Relaxed point defects in HgZn3O4 (Pmn21)

Each is one defect in a periodic cell, named by the atoms that it adds and removes. Nearby atoms may have rearranged, and its site needn't be the most stable one. Unless it was free, the lattice is the bulk crystal's, which may come from another functional.

P in place of one O atom (Hg8O31PZn24, charge -1), loosely relaxed in r2SCAN:
64
Lattice="6.6775 5.7771 -5.4115 6.6775 -5.7771 -5.4115 -6.6775 5.7771 -5.4115" pbc="T T T"
Hg 3.478 4.889 -13.581
Zn 6.677 4.402 -13.482
O 1.827 2.056 -11.685
O 4.831 1.979 -11.582
O 8.523 1.979 -11.582
O 1.787 7.77 -11.583
O 6.676 4.426 -11.495
O 3.348 4.869 -11.28
Zn 1.697 3.837 -10.871
Zn 1.624 9.597 -10.863
Hg 0.001 0.974 -10.79
Hg 6.677 0.96 -10.817
Zn 3.27 1.069 -10.826
Zn 10.083 1.069 -10.825
Zn 4.951 3.799 -10.831
Zn 8.401 3.798 -10.83
Zn 3.312 6.784 -10.829
Hg -0.004 6.707 -10.735
O 3.444 1.244 -8.877
O 9.905 1.242 -8.877
O 5.166 3.764 -8.885
O 8.186 3.763 -8.884
O -1.605 3.872 -8.901
O 1.601 3.873 -8.902
O 3.381 6.923 -8.875
O -1.548 9.344 -8.919
O 1.547 9.345 -8.919
O 5.136 -1.936 -8.837
O 8.218 -1.936 -8.838
O 6.675 0.897 -8.54
O -0.001 6.622 -8.467
P -0.006 0.838 -8.45
Hg 3.199 -0.887 -8.169
Zn 6.676 4.823 -8.213
Zn 6.677 -1.013 -8.081
Zn 5.088 1.963 -8.114
Zn 8.262 1.961 -8.113
Zn -1.863 2.096 -8.086
Zn 1.853 2.095 -8.089
Zn -0.002 4.669 -8.113
Zn -1.707 7.581 -8.112
Zn 1.705 7.581 -8.112
Hg -3.427 4.858 -8.009
Hg 3.423 4.855 -8.007
O 4.85 -3.722 -6.271
O 6.677 4.571 -6.264
O 4.885 1.995 -6.173
O 6.676 -1.182 -6.123
O -1.93 2.123 -6.105
O 1.924 2.124 -6.108
O -0.001 4.58 -6.146
O 3.326 -0.908 -5.867
O -3.391 4.898 -5.752
O 3.389 4.898 -5.751
Hg -0.003 0.931 -5.614
Zn 4.977 -1.94 -5.459
Zn 5.051 3.821 -5.452
Zn 3.359 1.007 -5.421
Zn -1.693 3.903 -5.366
Zn 1.69 3.903 -5.367
O 3.295 1.147 -3.467
O -0.001 0.953 -3.283
Zn -1.637 1.987 -2.805
Zn 1.635 1.987 -2.807

P in place of one O atom (Hg8O31PZn24, charge +1), loosely relaxed in r2SCAN:
64
Lattice="6.6775 5.7771 -5.4115 6.6775 -5.7771 -5.4115 -6.6775 5.7771 -5.4115" pbc="T T T"
O 5.204 3.746 -14.272
O 8.184 3.757 -14.272
Zn 6.693 4.817 -13.594
Hg 3.508 4.955 -13.491
O 5.041 1.907 -11.634
O 8.322 1.914 -11.631
O 6.675 4.585 -11.643
O 2.042 7.799 -11.604
O 1.928 2.133 -11.429
O 3.513 4.952 -11.229
Hg 6.683 0.338 -11.014
Zn 3.467 1.018 -10.963
Zn 1.731 4.062 -11.019
Zn 9.909 1.052 -10.946
Zn 5.008 3.668 -10.889
Zn 8.347 3.679 -10.891
Zn 3.465 6.839 -10.761
Zn 1.749 9.577 -10.805
Hg -0.042 0.675 -10.652
Zn 1.613 1.979 -9.112
O 1.596 3.895 -9.053
O 3.358 1.202 -8.965
Zn -1.592 1.975 -9.03
O -1.565 3.886 -9.025
O 10.009 1.219 -8.946
O 5.147 3.781 -8.931
O 8.206 3.774 -8.932
O 3.411 7.042 -8.836
O 5.131 -1.9 -8.661
O 8.239 -1.904 -8.624
O 0.008 6.615 -8.634
O 6.678 1.057 -8.415
Zn 4.984 1.962 -8.162
Zn 8.369 1.963 -8.152
Zn 0.022 4.688 -8.214
Zn -1.618 7.672 -8.179
Zn 1.628 7.682 -8.176
Zn 6.678 -0.842 -8.074
Hg 3.358 4.853 -8.105
Hg 3.21 -0.82 -8.049
Zn 6.679 4.537 -7.999
O 0.052 1.349 -7.768
P 0.045 2.58 -6.754
O 4.63 2.031 -6.201
O 4.739 -3.61 -6.055
O 6.677 -1.012 -6.123
O 6.683 4.274 -6.142
O -1.258 2.309 -5.876
O -3.328 4.861 -5.853
O 3.166 -0.804 -5.792
O 1.33 2.309 -5.844
O 3.343 4.884 -5.822
Zn 4.951 -1.712 -5.581
Hg 6.666 1.181 -5.532
Zn 3.163 1.109 -5.372
Zn 4.942 3.797 -5.39
Zn -1.676 4.153 -5.14
Zn 1.688 4.175 -5.102
Hg -0.015 0.299 -4.793
O 3.272 1.28 -3.429
O 0.001 0.944 -2.823
Hg 3.318 -0.908 -2.737
Zn -1.667 2.049 -2.563
Zn 1.673 2.035 -2.541

P in place of one O atom (Hg8O31PZn24, charge +3), loosely relaxed in r2SCAN:
64
Lattice="6.6775 5.7771 -5.4115 6.6775 -5.7771 -5.4115 -6.6775 5.7771 -5.4115" pbc="T T T"
O 8.222 3.805 -14.328
O 5.106 3.928 -14.023
Zn 6.817 4.954 -13.681
Zn 4.954 4.05 -11.94
O 6.742 4.708 -11.702
O 8.411 2.092 -11.599
O 3.305 5.007 -11.602
O 1.806 7.822 -11.594
O 1.82 1.996 -11.549
Zn 1.844 3.859 -11.106
Zn 3.227 0.864 -10.972
Zn 9.961 1.071 -10.963
Zn 3.363 6.825 -10.852
Zn 1.625 9.616 -10.863
O 4.732 2.336 -10.848
Zn 8.263 3.875 -10.81
Hg 6.743 1 -10.683
Hg 0.336 6.49 -10.659
P 4.084 2.94 -9.486
O 10.061 1.405 -8.974
O 5.073 -2.096 -8.854
O 8.081 3.775 -8.868
O 3.199 6.838 -8.885
O 3.477 1.588 -8.846
O -1.426 3.815 -8.835
Zn -1.714 7.781 -8.731
O 0.108 1.088 -8.632
Hg 9.659 -0.678 -8.507
O 5.225 3.358 -8.514
O 6.749 0.771 -8.386
O -0.099 6.796 -8.446
Hg 2.364 4.715 -8.326
Zn 6.616 -1.183 -8.103
Zn -1.61 1.97 -8.131
Zn 8.364 1.974 -8.133
Zn 1.608 7.769 -8.134
Zn 1.616 2.114 -8.036
Zn 6.615 4.743 -8.043
Hg 3.338 -1.187 -7.903
Zn -0.159 4.906 -7.922
Zn 5.405 1.683 -7.412
O 4.768 -3.663 -6.248
O -1.809 2.026 -6.194
O 6.716 -1.29 -6.114
O 1.794 2.013 -6.138
O 6.606 4.601 -6.079
O -0.111 4.687 -6.001
O -3.363 4.812 -5.823
O 3.255 4.911 -5.807
O 3.323 -0.892 -5.745
O 4.907 1.998 -5.618
Hg 6.521 -4.763 -5.508
Zn 1.609 3.852 -5.482
Zn 5.005 -1.943 -5.358
Zn -1.732 3.798 -5.381
Zn 4.89 3.987 -5.374
Hg -0.052 0.947 -5.308
Zn 3.206 1.007 -5.309
O 1.43 3.632 -3.507
O 3.264 1.119 -3.32
O -0.102 0.857 -3.052
Zn -1.815 1.814 -2.774
Hg 3.299 -1.088 -2.744
Zn 1.575 1.87 -2.697

P in place of one O atom (Hg8O31PZn24, atomic moments summing to 0.8 μB), loosely relaxed in r2SCAN:
64
Lattice="6.6775 5.7771 -5.4115 6.6775 -5.7771 -5.4115 -6.6775 5.7771 -5.4115" pbc="T T T"
Hg 3.405 4.882 -13.561
Zn 6.674 4.336 -13.434
O 1.802 2.023 -11.658
O 4.838 2.01 -11.601
O 8.514 2.011 -11.602
O 1.788 7.787 -11.589
O 6.676 4.478 -11.511
O 3.329 4.865 -11.265
Zn 1.682 3.814 -10.87
Zn 1.64 9.61 -10.877
Hg 6.676 0.959 -10.831
Zn 3.293 1.064 -10.846
Zn 10.058 1.065 -10.846
Zn 4.949 3.819 -10.828
Zn 8.402 3.819 -10.828
Hg -0.002 6.698 -10.771
Zn 3.293 6.784 -10.823
Hg -0.002 0.929 -10.746
O 3.468 1.229 -8.894
O 9.88 1.227 -8.895
O -1.569 3.811 -8.895
O 1.569 3.815 -8.896
O 5.168 3.774 -8.889
O 8.184 3.773 -8.888
O 3.363 6.933 -8.87
O -1.545 9.407 -8.917
O 1.541 9.41 -8.916
O 5.146 -1.967 -8.848
O 8.207 -1.967 -8.849
O 6.675 0.887 -8.553
O -0.001 6.644 -8.491
P -0.005 0.868 -8.407
Zn 6.676 4.822 -8.2
Zn 6.677 -1.022 -8.089
Hg 3.27 -0.894 -8.147
Zn 5.104 1.968 -8.122
Zn 8.245 1.967 -8.121
Zn -1.939 2.079 -8.068
Zn 1.926 2.078 -8.072
Zn -0.001 4.699 -8.119
Zn -1.7 7.611 -8.131
Zn 1.697 7.613 -8.132
Hg -3.401 4.852 -8.038
Hg 3.399 4.853 -8.037
O 4.873 -3.754 -6.246
O 4.888 2.01 -6.178
O -0.001 4.578 -6.155
O 6.676 4.594 -6.25
O 6.676 -1.189 -6.131
O -1.937 2.111 -6.108
O 1.935 2.111 -6.11
O 3.346 -0.912 -5.852
O -3.377 4.896 -5.777
O 3.376 4.896 -5.776
Zn 4.993 -1.963 -5.458
Hg 0 0.992 -5.546
Zn 5.036 3.832 -5.466
Zn 3.382 1.007 -5.412
Zn -1.689 3.902 -5.377
Zn 1.688 3.901 -5.378
O 3.312 1.154 -3.459
O -0.001 0.949 -3.269
Zn -1.643 1.97 -2.78
Zn 1.641 1.969 -2.78

P in place of one O atom (Hg8O31PZn24, charge +2, atomic moments summing to 0.7 μB), loosely relaxed in r2SCAN:
64
Lattice="6.6775 5.7771 -5.4115 6.6775 -5.7771 -5.4115 -6.6775 5.7771 -5.4115" pbc="T T T"
O 8.242 3.802 -14.32
Zn 6.621 4.587 -13.565
O 1.9 1.966 -11.728
O 4.959 2.015 -11.619
O 8.559 2.087 -11.648
O 6.746 4.568 -11.611
O 1.843 7.808 -11.58
O 3.43 4.903 -11.365
Zn 1.813 3.852 -11.221
Zn 3.446 0.963 -11.072
Zn 10.055 1.05 -10.897
Zn 5.034 3.818 -10.855
Zn 1.717 9.632 -10.868
Hg 0.115 1.008 -10.772
Hg 6.823 1.011 -10.781
Zn 8.408 3.855 -10.813
Zn 3.341 6.812 -10.835
O 3.345 1.655 -9.081
P 2.163 2.722 -8.972
O -1.53 9.438 -8.984
O 9.891 1.275 -8.934
O 8.196 3.802 -8.866
O 5.214 3.904 -8.913
O 5.178 -1.999 -8.838
O 8.244 -1.959 -8.838
O -1.33 3.756 -8.849
O 3.403 6.934 -8.841
O 0.073 6.727 -8.588
O -0.381 0.709 -8.547
O 6.628 0.93 -8.527
Hg 10.153 -0.84 -8.273
Hg 3.031 4.813 -8.275
Zn 5.13 2.125 -8.165
Zn -1.63 7.697 -8.161
Zn 1.719 7.739 -8.18
Zn 6.705 -1 -8.127
Zn -1.865 1.99 -8.137
Zn 8.269 1.976 -8.113
Hg -3.318 4.765 -8.125
Hg 3.341 -1.107 -7.991
Zn 6.696 4.785 -8.038
Zn -0.13 4.945 -7.973
Zn 0.809 1.64 -7.449
O 4.796 2.057 -6.254
O -1.779 2.028 -6.175
O 4.916 -3.712 -6.106
O 6.766 -1.155 -6.144
O 0.046 4.595 -6.112
O 6.717 4.621 -6.105
O 1.681 1.951 -5.856
O 3.348 4.916 -5.878
O 3.421 -0.885 -5.8
O -3.262 4.837 -5.801
Hg 6.617 1.022 -5.471
Zn 4.988 3.893 -5.522
Zn 5.107 -1.911 -5.393
Zn 3.361 1.046 -5.409
Zn -1.614 3.812 -5.378
Zn 1.747 3.882 -5.384
Hg -0.3 0.674 -5.115
O 3.403 1.114 -3.444
O 0.021 0.96 -2.999
Zn 1.718 1.954 -2.876
Zn -1.649 1.96 -2.631
